Relaxed structures from a DFT study of these cases:
- solid Sn(tBu)2(C5H4NSe)2 (C5H4NSe has SMILES [Se-]c1ccccn1); molecular crystal, 1 formula unit per primitive cell
- gaseous Sn(tBu)2(C5H4NSe)2 (C5H4NSe has SMILES [Se-]c1ccccn1); 1 formula unit per primitive cell

They can include metastable forms, forms that only their symmetry keeps from distorting, and reference structures, such as a clean host or a free molecule. Many lattices were held, and may come from another functional.

The crystal (SnC18H26N2Se2), relaxed in rev-vdW-DF2 with the lattice free:
{"group": "C2", "cell": {"a": 15.203, "b": 7.208, "c": 10.171, "beta": 116.94}, "sites": [["C", "4c", 0.0135, 0.6556, 0.7059], ["C", "4c", 0.0724, 0.7115, 0.8673], ["C", "4c", 0.0729, 0.9223, 0.8836], ["C", "4c", 0.1363, 0.1221, 0.5316], ["C", "4c", 0.1665, 0.3036, 0.5801], ["C", "4c", 0.1766, 0.6335, 0.9255], ["C", "4c", 0.2001, 0.9756, 0.6015], ["C", "4c", 0.2069, 0.5149, 0.2811], ["C", "4c", 0.2396, 0.8306, 0.3045], ["H", "4c", 0.0024, 0.9794, 0.1606], ["H", "4c", 0.0122, 0.5038, 0.692], ["H", "4c", 0.0496, 0.7169, 0.6428], ["H", "4c", 0.063, 0.7065, 0.3426], ["H", "4c", 0.0638, 0.0957, 0.4392], ["H", "4c", 0.1086, 0.9867, 0.8207], ["H", "4c", 0.1147, 0.968, 0.9989], ["H", "4c", 0.1188, 0.4221, 0.5277], ["H", "4c", 0.1767, 0.4808, 0.9193], ["H", "4c", 0.1791, 0.8322, 0.5667], ["H", "4c", 0.2106, 0.6881, 0.8573], ["H", "4c", 0.2122, 0.9703, 0.2644], ["H", "4c", 0.2249, 0.6749, 0.0398], ["N", "4c", 0.1773, 0.69, 0.2363], ["Se", "4c", 0.1157, 0.3237, 0.1737], ["Sn", "2a", 0, 0.5931, 0]]}

A free molecule (18 C, 26 H, 2 N, 2 Se and 1 Sn atoms), relaxed in rev-vdW-DF2:
49
pbc="F F F"
H 0.559 2.298 -2.718
H 3.095 -1.152 1.441
H -0.709 3.674 -4.381
H 3.944 -2.658 3.25
H -4.358 2.133 -2.635
H -0.178 -3.556 4.22
H -3.231 3.583 -4.332
H 2.259 -3.888 4.672
H -0.459 -2.276 -3.324
H -0.936 -0.586 -3.038
H -1.871 -1.912 -2.301
H 0.557 -3.658 -1.659
H -0.773 -3.406 -0.5
H 0.912 -3.101 -0.007
H 1.395 -0.002 -2.134
H 2.154 -1.035 -0.89
H 1.9 -1.66 -2.536
H 0.441 2.27 3.33
H 0.841 0.556 3.071
H -0.86 1.055 3.255
H -0.574 3.652 1.666
H -1.958 2.549 1.454
H -1.007 3.071 0.041
H 1.353 2.135 -0.336
H 2.113 1.102 0.909
H 1.813 2.825 1.239
N -1.135 1.509 -1.819
N 1.093 -1.522 1.834
Se -3.256 0.324 -0.461
Se -1.649 -1.863 2.175
C -0.536 2.291 -2.734
C 2.401 -1.705 2.082
C -2.482 1.455 -1.786
C 0.186 -2.175 2.589
C -1.239 3.054 -3.657
C 2.873 -2.542 3.086
C -3.27 2.196 -2.685
C 0.578 -3.041 3.626
C -2.639 2.999 -3.625
C 1.932 -3.221 3.871
C -0.857 -1.574 -2.566
C 0.197 -3.01 -0.836
C 1.456 -1.029 -1.741
C 0.113 1.341 2.826
C -0.942 2.776 1.096
C 1.398 1.924 0.744
C 0.082 -1.58 -1.361
C 0.02 1.612 1.326
Sn -0.745 -0.234 0.26
